Relaxed surfaces of Hf2Ru (P-3m1)

Miller indices refer to the conventional cell with roughly a = 4.7 Å, c = 5.7 Å. A slab's termination, or an adsorbate's site, needn't be the most stable one. Unless it was free, the lattice is the bulk crystal's, which may come from another functional.

A (10-13) slab (48 Hf and 24 Ru atoms), relaxed in PBEsol:
72
Lattice="9.346 0 0 2.3365 13.392 0 0 0 25.2479" pbc="T T F"
Hf 9.352 2.823 7.552
Hf 9.344 6.013 7.883
Hf 7.211 10.53 7.98
Hf 2.124 10.551 8.035
Hf 2.68 4.365 8.205
Hf 6.68 4.357 8.229
Ru 2.25 7.777 8.526
Ru 7.084 7.787 8.526
Ru 2.155 1.907 8.835
Ru 7.203 1.9 8.827
Hf 4.656 9.653 8.811
Hf 4.692 12.645 9.025
Hf 9.333 12.606 9.097
Hf 9.337 8.855 9.281
Hf 4.674 6.791 9.43
Hf 4.686 1.315 9.725
Ru 9.338 4.126 9.775
Ru 4.668 4.179 9.872
Hf 9.347 1.025 10.108
Ru 7 11.754 10.23
Hf 1.786 6.145 10.45
Ru 2.335 11.67 10.387
Hf 7.562 6.175 10.472
Hf 2.471 9.015 10.814
Hf 6.858 9.053 10.812
Hf 2.295 3.173 11.126
Hf 7.052 3.17 11.129
Ru 2.322 0.333 11.513
Ru 7.033 0.305 11.521
Hf 9.338 10.892 11.786
Hf 4.662 11.009 11.807
Ru 4.654 8.029 11.995
Ru 9.36 8.056 12.037
Hf 4.696 5.346 12.295
Hf 4.67 2.443 12.506
Hf 7.017 12.973 12.573
Hf 9.349 2.328 12.741
Hf 9.338 5.189 12.675
Hf 2.314 12.817 12.953
Ru 6.995 10.106 13.211
Ru 2.356 10.134 13.253
Hf 2.348 7.154 13.441
Hf 7.017 7.27 13.462
Ru 2.351 4.437 13.735
Ru 6.986 4.466 13.727
Hf 2.378 1.597 14.122
Hf 6.967 1.601 14.119
Hf 4.538 9.147 14.434
Hf 9.497 9.109 14.435
Hf 5.223 12.018 14.798
Hf 8.794 11.988 14.776
Ru 4.674 6.492 14.861
Ru 9.355 6.409 15.018
Hf 4.672 3.745 15.14
Ru 9.351 0.591 15.376
Ru 4.681 0.644 15.473
Hf 9.333 3.456 15.522
Hf 2.336 11.372 15.818
Hf 7.018 9.308 15.966
Hf 2.317 5.517 16.223
Hf 7.022 5.557 16.151
Ru 2.518 2.864 16.413
Ru 6.816 2.871 16.421
Hf 2.354 8.509 16.437
Ru 4.759 10.385 16.722
Ru 9.272 10.376 16.722
Hf 1.993 0.406 17.043
Hf 7.339 0.413 17.019
Hf 4.885 7.612 17.213
Hf 9.145 7.633 17.268
Hf 7.011 12.15 17.365
Hf 4.667 1.948 17.696

A (10-13) slab (24 Hf and 12 Ru atoms), relaxed in PBEsol with the first 14 atoms held:
36
Lattice="4.673 0 0 2.3365 13.392 0 0 0 24.8125" pbc="T T F"
Ru 4.673 8.055 10.481
Hf 4.673 5.282 10.916
Hf 4.673 2.385 11.086
Hf 2.337 12.881 11.257
Ru 2.337 10.107 11.692
Hf 2.337 7.247 11.94
Ru 2.337 4.386 12.189
Hf 2.337 1.613 12.624
Hf 4.673 12.108 12.794
Hf 4.673 9.212 12.965
Ru 4.673 6.439 13.4
Hf 4.673 3.578 13.648
Ru 4.673 0.718 13.897
Hf 2.337 11.336 14.332
Hf 4.673 9.96 7.362
Hf 4.673 12.685 7.685
Hf 4.673 7.169 8.059
Hf 4.673 1.138 8.572
Ru 4.673 4.18 8.691
Ru 2.337 11.669 8.816
Hf 2.337 5.814 9.075
Hf 2.337 8.925 9.12
Hf 2.337 3.071 9.658
Ru 2.337 0.347 9.967
Hf 4.673 10.874 10.188
Hf 2.337 5.475 14.643
Hf 2.337 8.421 14.658
Ru 2.337 2.723 15.03
Ru 4.673 10.317 15.525
Hf 4.673 13.247 15.504
Hf 4.673 7.645 15.995
Hf 4.673 1.794 16.275
Hf 4.673 4.798 16.473
Ru 2.337 12.595 16.54
Ru 2.337 6.756 16.823
Hf 2.337 9.96 17.016

A (10-10) slab (32 Hf and 16 Ru atoms), relaxed in PBEsol with the first 20 atoms held:
48
Lattice="5.652 0 0 0 9.346 0 0 0 31.1878" pbc="T T F"
Hf 1.068 0 12.896
Ru 3.808 0 12.896
Hf 1.068 4.673 12.896
Ru 3.808 4.673 12.896
Ru 1.844 2.337 14.245
Hf 4.584 2.337 14.245
Ru 1.844 7.01 14.245
Hf 4.584 7.01 14.245
Hf 0 0 15.594
Hf 2.826 0 15.594
Hf 0 4.673 15.594
Hf 2.826 4.673 15.594
Hf 1.068 2.337 16.943
Ru 3.808 2.337 16.943
Hf 1.068 7.01 16.943
Ru 3.808 7.01 16.943
Ru 1.844 0 18.292
Hf 4.584 0 18.292
Ru 1.844 4.673 18.292
Hf 4.584 4.673 18.292
Hf 3.493 0 7.559
Hf 3.4 4.673 7.751
Hf 1.1 2.525 8.622
Hf 1.1 6.821 8.622
Ru 5.547 0 8.924
Ru 3.819 2.443 8.981
Ru 3.819 6.903 8.981
Hf 2.349 0 10.109
Ru 1.961 4.673 10.07
Hf 4.842 4.673 10.313
Hf 5.378 1.653 11.062
Hf 5.378 7.693 11.062
Hf 2.655 2.523 11.615
Hf 2.655 6.823 11.615
Hf 2.997 2.15 19.573
Hf 2.997 7.196 19.573
Hf 0.274 3.02 20.125
Hf 0.274 6.326 20.125
Hf 0.81 0 20.874
Ru 3.691 0 21.118
Hf 3.303 4.673 21.079
Ru 1.833 2.23 22.206
Ru 1.833 7.116 22.206
Ru 0.105 4.673 22.264
Hf 4.552 2.148 22.566
Hf 4.552 7.198 22.566
Hf 2.252 0 23.437
Hf 2.159 4.673 23.628

A (0001) slab (24 Hf and 12 Ru atoms), relaxed in PBEsol with the first 16 atoms held:
36
Lattice="4.673 0 0 0 8.0939 0 0 0 30.9736" pbc="T T F"
Ru 2.337 1.349 12.17
Ru 0 5.396 12.17
Hf 0 0 13.152
Hf 2.337 4.047 13.152
Ru 0 2.698 14.134
Ru 2.337 6.745 14.134
Hf 2.337 1.349 14.91
Hf 0 5.396 14.91
Hf 0 0 15.978
Hf 2.337 4.047 15.978
Hf 0 2.698 17.046
Hf 2.337 6.745 17.046
Ru 2.337 1.349 17.822
Ru 0 5.396 17.822
Hf 0 0 18.804
Hf 2.337 4.047 18.804
Hf 0 7.206 7.218
Hf 2.337 4.266 7.349
Hf 2.337 1.114 8.052
Ru 2.337 6.514 8.482
Ru 0 2.647 8.71
Hf 0 5.286 9.439
Hf 0 0.344 9.899
Hf 2.337 3.362 10.015
Hf 2.337 6.714 11.343
Hf 0 2.713 11.599
Ru 0 2.697 19.773
Ru 2.337 6.746 19.775
Hf 2.337 1.349 20.508
Hf 0 5.396 20.508
Hf 0 0.001 21.923
Hf 2.337 4.048 21.92
Hf 0 2.699 22.577
Hf 2.337 6.747 22.576
Ru 2.337 1.351 22.997
Ru 0 5.396 22.996

A (11-20) slab (20 Hf and 10 Ru atoms), relaxed in PBEsol:
30
Lattice="5.652 0 0 0 8.0939 0 0 0 24.346" pbc="T T F"
Hf 0 0 7.182
Hf 4.483 2.763 7.475
Hf 1.169 5.331 7.475
Hf 2.826 0 7.618
Ru 1.724 2.637 7.783
Ru 3.928 5.457 7.783
Hf 0.982 1.304 9.813
Ru 3.826 1.336 9.836
Hf 0 4.047 9.763
Ru 1.826 6.758 9.836
Hf 4.67 6.79 9.813
Hf 2.826 4.047 9.878
Hf 0 0 12.173
Hf 2.826 0 12.173
Ru 1.822 2.693 12.173
Hf 4.6 2.705 12.173
Hf 1.052 5.389 12.173
Ru 3.83 5.401 12.173
Hf 0.982 1.304 14.533
Ru 3.826 1.336 14.51
Hf 2.826 4.047 14.468
Ru 1.826 6.758 14.51
Hf 4.67 6.79 14.533
Hf 0 4.047 14.583
Ru 1.724 2.637 16.563
Ru 3.928 5.457 16.563
Hf 2.826 0 16.728
Hf 4.483 2.763 16.871
Hf 1.169 5.331 16.871
Hf 0 0 17.164
